Relaxed surfaces of Mn2Fe6As7Ge (Pm)

Miller indices refer to the conventional cell with roughly a = 5.5 Å, b = 6.8 Å, c = 6.2 Å, beta = 90.2°. A slab's termination, or an adsorbate's site, needn't be the most stable one. Unless it was free, the lattice is the bulk crystal's, which may come from another functional.

A (101) slab (21 As, 18 Fe, 3 Ge and 6 Mn atoms, net moment 6.9 μB), relaxed in RPBE with the first 24 atoms held:
48
Lattice="6.7399 0 0 0 8.2863 0 0 0 25.6225" pbc="T T F"
As 1.661 7.346 5.834
As 5.079 7.346 5.834
As 1.659 2.741 6.401
As 5.081 2.741 6.401
Mn 0 0.791 6.538
Mn 3.37 0.78 6.525
Fe 1.565 5.076 6.743
Fe 5.175 5.076 6.743
Fe 0 3.189 8.202
Fe 3.37 3.168 8.18
As 3.37 5.569 8.308
Fe 1.727 7.402 8.257
Fe 5.013 7.402 8.257
As 0 5.636 8.406
Ge 0 0.786 9.02
As 3.37 0.765 9.001
As 1.666 2.881 9.996
As 5.073 2.881 9.996
As 1.683 6.468 10.631
As 5.057 6.468 10.631
Mn 3.37 4.628 10.7
Mn 0 4.651 10.677
Fe 1.72 0.522 10.764
Fe 5.02 0.522 10.764
Fe 0 6.985 12.342
As 0 1.084 12.421
Fe 1.714 2.846 12.38
Fe 5.026 2.846 12.38
Fe 3.37 6.955 12.384
As 3.37 1.052 12.464
Ge 0 4.52 13.147
As 3.37 4.51 13.135
As 1.656 6.641 14.102
As 5.084 6.641 14.102
As 1.705 1.924 14.733
As 5.035 1.924 14.733
Mn 0 0.117 14.772
Mn 3.37 0.044 14.863
Fe 1.721 4.307 14.943
Fe 5.019 4.307 14.943
Fe 0 2.495 16.329
Fe 3.37 2.417 16.428
Fe 1.666 6.691 16.511
Fe 5.074 6.691 16.511
As 0 4.845 16.699
As 3.37 4.816 16.752
As 3.37 0.053 17.296
Ge 0 0.182 17.268

A (101) slab (21 As, 18 Fe, 3 Ge and 6 Mn atoms, net moment 6.9 μB), relaxed in RPBE with the first 24 atoms held:
48
Lattice="6.7399 0 0 0 8.2863 0 0 0 25.6225" pbc="T T F"
As 3.37 0.023 5.826
Ge 0 0.157 5.854
As 0 4.817 6.434
As 3.37 4.787 6.379
Fe 1.67 6.661 6.612
Fe 5.07 6.661 6.612
Fe 3.37 2.388 6.694
Fe 0 2.469 6.798
Fe 1.723 4.28 8.189
Fe 5.016 4.28 8.189
Mn 3.37 0.019 8.26
Mn 0 0.085 8.349
As 1.705 1.898 8.39
As 5.035 1.898 8.39
As 1.666 6.602 9.02
As 5.073 6.602 9.02
Ge 0 4.507 9.996
As 3.37 4.486 10.015
As 3.37 1.045 10.657
As 0 1.072 10.695
Fe 1.711 2.826 10.744
Fe 5.029 2.826 10.744
Fe 3.37 6.94 10.736
Fe 0 6.976 10.758
Fe 1.728 0.515 12.363
Fe 5.012 0.515 12.363
Mn 0 4.613 12.433
Mn 3.37 4.594 12.444
As 1.689 6.454 12.463
As 5.051 6.454 12.463
As 1.668 2.88 13.147
As 5.072 2.88 13.147
Ge 0 0.77 14.102
As 3.37 0.768 14.138
As 0 5.624 14.697
As 3.37 5.559 14.816
Fe 0 3.176 14.932
Fe 1.729 7.389 14.861
Fe 5.011 7.389 14.861
Fe 3.37 3.161 14.97
Fe 1.555 5.066 16.375
Fe 5.185 5.066 16.375
Mn 0 0.781 16.585
Mn 3.37 0.771 16.613
As 1.654 2.733 16.74
As 5.086 2.733 16.74
As 1.656 7.334 17.285
As 5.084 7.334 17.285

A (101) slab with H added as an adsorbate (21 As, 18 Fe, 3 Ge, 1 H and 6 Mn atoms, net moment 7.8 μB), relaxed in RPBE with the first 24 atoms held:
49
Lattice="6.7399 0 0 0 8.2863 0 0 0 25.6225" pbc="T T F"
As 1.661 7.346 5.834
As 5.079 7.346 5.834
As 1.659 2.741 6.401
As 5.081 2.741 6.401
Mn 0 0.791 6.538
Mn 3.37 0.78 6.525
Fe 1.565 5.076 6.743
Fe 5.175 5.076 6.743
Fe 0 3.189 8.202
Fe 3.37 3.168 8.18
As 3.37 5.569 8.308
Fe 1.727 7.402 8.257
Fe 5.013 7.402 8.257
As 0 5.636 8.406
Ge 0 0.786 9.02
As 3.37 0.765 9.001
As 1.666 2.881 9.996
As 5.073 2.881 9.996
As 1.683 6.468 10.631
As 5.057 6.468 10.631
Mn 3.37 4.628 10.7
Mn 0 4.651 10.677
Fe 1.72 0.522 10.764
Fe 5.02 0.522 10.764
Fe 6.727 6.983 12.34
As 6.723 1.079 12.428
Fe 5.03 2.839 12.406
Fe 1.709 2.855 12.357
Fe 3.382 6.953 12.387
As 3.388 1.053 12.475
As 3.388 4.508 13.126
Ge 6.721 4.529 13.143
As 1.656 6.654 14.093
As 5.08 6.65 14.119
As 1.673 1.911 14.577
Mn 6.735 0.113 14.787
Mn 3.364 0.067 14.876
As 5.051 1.919 14.936
Fe 1.725 4.329 14.869
Fe 5.019 4.269 14.996
Fe 0.385 2.429 16.477
Fe 2.934 2.384 16.516
Fe 1.667 6.648 16.475
Fe 5.069 6.67 16.52
As 0.035 4.819 16.667
As 3.325 4.805 16.725
Ge 0.077 0.096 17.285
As 3.315 8.285 17.304
H 1.618 2.422 17.605

A (101) slab with H added as an adsorbate (21 As, 18 Fe, 3 Ge, 1 H and 6 Mn atoms, net moment 8.1 μB), relaxed in RPBE with the first 24 atoms held:
49
Lattice="6.7399 0 0 0 8.2863 0 0 0 25.6225" pbc="T T F"
As 1.661 7.346 5.834
As 5.079 7.346 5.834
As 1.659 2.741 6.401
As 5.081 2.741 6.401
Mn 0 0.791 6.538
Mn 3.37 0.78 6.525
Fe 1.565 5.076 6.743
Fe 5.175 5.076 6.743
Fe 0 3.189 8.202
Fe 3.37 3.168 8.18
As 3.37 5.569 8.308
Fe 1.727 7.402 8.257
Fe 5.013 7.402 8.257
As 0 5.636 8.406
Ge 0 0.786 9.02
As 3.37 0.765 9.001
As 1.666 2.881 9.996
As 5.073 2.881 9.996
As 1.683 6.468 10.631
As 5.057 6.468 10.631
Mn 3.37 4.628 10.7
Mn 0 4.651 10.677
Fe 1.72 0.522 10.764
Fe 5.02 0.522 10.764
Fe 0 6.98 12.337
As 0 1.087 12.418
Fe 1.71 2.849 12.38
Fe 5.029 2.849 12.38
Fe 3.37 6.948 12.384
As 3.37 1.055 12.465
Ge 0 4.525 13.148
As 3.37 4.503 13.134
As 1.659 6.637 14.105
As 5.081 6.637 14.105
Mn 0 0.098 14.736
As 1.686 1.927 14.74
As 5.054 1.927 14.74
Mn 3.37 0.049 14.84
Fe 1.718 4.315 14.951
Fe 5.022 4.315 14.951
Fe 0 2.507 16.317
Fe 3.37 2.426 16.394
Fe 1.709 6.688 16.526
Fe 5.031 6.688 16.526
As 0 4.835 16.703
As 3.37 4.81 16.766
Ge 0 0.108 17.177
As 3.37 0.086 17.276
H 0 1.768 17.821

A (101) slab with H added as an adsorbate (21 As, 18 Fe, 3 Ge, 1 H and 6 Mn atoms, net moment 6 μB), relaxed in RPBE with the first 24 atoms held:
49
Lattice="6.7399 0 0 0 8.2863 0 0 0 25.6225" pbc="T T F"
As 3.37 0.023 5.826
Ge 0 0.157 5.854
As 0 4.817 6.434
As 3.37 4.787 6.379
Fe 1.67 6.661 6.612
Fe 5.07 6.661 6.612
Fe 3.37 2.388 6.694
Fe 0 2.469 6.798
Fe 1.723 4.28 8.189
Fe 5.016 4.28 8.189
Mn 3.37 0.019 8.26
Mn 0 0.085 8.349
As 1.705 1.898 8.39
As 5.035 1.898 8.39
As 1.666 6.602 9.02
As 5.073 6.602 9.02
Ge 0 4.507 9.996
As 3.37 4.486 10.015
As 3.37 1.045 10.657
As 0 1.072 10.695
Fe 1.711 2.826 10.744
Fe 5.029 2.826 10.744
Fe 3.37 6.94 10.736
Fe 0 6.976 10.758
Fe 1.73 0.515 12.36
Fe 5.009 0.514 12.359
Mn 0.001 4.61 12.415
Mn 3.37 4.607 12.477
As 1.696 6.456 12.47
As 5.045 6.456 12.471
As 1.671 2.875 13.139
As 5.07 2.874 13.138
Ge 0 0.76 14.098
As 3.37 0.762 14.134
As 0 5.638 14.624
Fe -0.001 3.166 14.887
As 3.371 5.554 14.945
Fe 1.735 7.381 14.868
Fe 5.005 7.38 14.868
Fe 3.373 3.176 14.969
Fe 1.325 5.109 16.47
Fe 5.418 5.11 16.473
Mn 0 0.791 16.569
Mn 3.373 0.818 16.59
As 1.648 2.752 16.705
As 5.095 2.752 16.707
As 1.668 7.393 17.291
As 5.075 7.393 17.291
H 0.004 5.176 17.507

A (101) slab with S added as an adsorbate (21 As, 18 Fe, 3 Ge, 6 Mn and 1 S atoms, net moment 9.1 μB), relaxed in RPBE with the first 24 atoms held:
49
Lattice="6.7399 0 0 0 8.2863 0 0 0 25.6225" pbc="T T F"
As 1.661 7.346 5.834
As 5.079 7.346 5.834
As 1.659 2.741 6.401
As 5.081 2.741 6.401
Mn 0 0.791 6.538
Mn 3.37 0.78 6.525
Fe 1.565 5.076 6.743
Fe 5.175 5.076 6.743
Fe 0 3.189 8.202
Fe 3.37 3.168 8.18
As 3.37 5.569 8.308
Fe 1.727 7.402 8.257
Fe 5.013 7.402 8.257
As 0 5.636 8.406
Ge 0 0.786 9.02
As 3.37 0.765 9.001
As 1.666 2.881 9.996
As 5.073 2.881 9.996
As 1.683 6.468 10.631
As 5.057 6.468 10.631
Mn 3.37 4.628 10.7
Mn 0 4.651 10.677
Fe 1.72 0.522 10.764
Fe 5.02 0.522 10.764
Fe 6.732 6.984 12.35
As 6.728 1.086 12.431
Fe 1.718 2.845 12.369
Fe 5.026 2.832 12.401
Fe 3.381 6.951 12.374
As 3.376 1.049 12.472
As 3.392 4.504 13.122
Ge 6.738 4.516 13.137
As 1.671 6.638 14.08
As 5.075 6.636 14.1
As 1.685 1.921 14.657
Mn 3.365 0.052 14.849
Mn 6.739 0.105 14.778
As 4.996 1.914 14.894
Fe 1.757 4.302 14.878
Fe 5.017 4.27 14.965
Fe 0.114 2.502 16.343
Fe 1.758 6.605 16.44
Fe 5.119 6.642 16.497
Fe 3.045 2.33 16.602
As 0.044 4.844 16.594
As 3.368 4.765 16.738
Ge 0.233 0.011 17.264
As 3.415 8.215 17.263
S 1.362 2.077 18.083

A (101) slab (21 As, 18 Fe, 3 Ge and 6 Mn atoms, net moment 6.9 μB), relaxed in RPBE with the first 24 atoms held:
48
Lattice="6.7399 0 0 0 8.2863 0 0 0 25.6225" pbc="T T F"
As 1.661 7.346 5.834
As 5.079 7.346 5.834
As 1.659 2.741 6.401
As 5.081 2.741 6.401
Mn 0 0.791 6.538
Mn 3.37 0.78 6.525
Fe 1.565 5.076 6.743
Fe 5.175 5.076 6.743
Fe 0 3.189 8.202
Fe 3.37 3.168 8.18
As 3.37 5.569 8.308
Fe 1.727 7.402 8.257
Fe 5.013 7.402 8.257
As 0 5.636 8.406
Ge 0 0.786 9.02
As 3.37 0.765 9.001
As 1.666 2.881 9.996
As 5.073 2.881 9.996
As 1.683 6.468 10.631
As 5.057 6.468 10.631
Mn 3.37 4.628 10.7
Mn 0 4.651 10.677
Fe 1.72 0.522 10.764
Fe 5.02 0.522 10.764
Fe 6.73 6.985 12.343
As 6.727 1.08 12.421
Fe 1.709 2.849 12.366
Fe 5.03 2.841 12.395
Fe 3.378 6.956 12.387
As 3.383 1.053 12.467
As 3.38 4.508 13.13
Ge 6.73 4.526 13.145
As 1.657 6.643 14.091
As 5.08 6.638 14.115
As 1.677 1.906 14.623
Mn 6.725 0.105 14.785
As 5.046 1.933 14.832
Mn 3.378 0.057 14.874
Fe 1.727 4.315 14.898
Fe 5.02 4.289 14.976
Fe 3.111 2.397 16.448
Fe 0.215 2.46 16.39
Fe 1.678 6.647 16.472
Fe 5.086 6.701 16.535
As 0.028 4.83 16.689
As 3.341 4.805 16.744
As 3.301 0.024 17.309
Ge 0.157 0.14 17.291
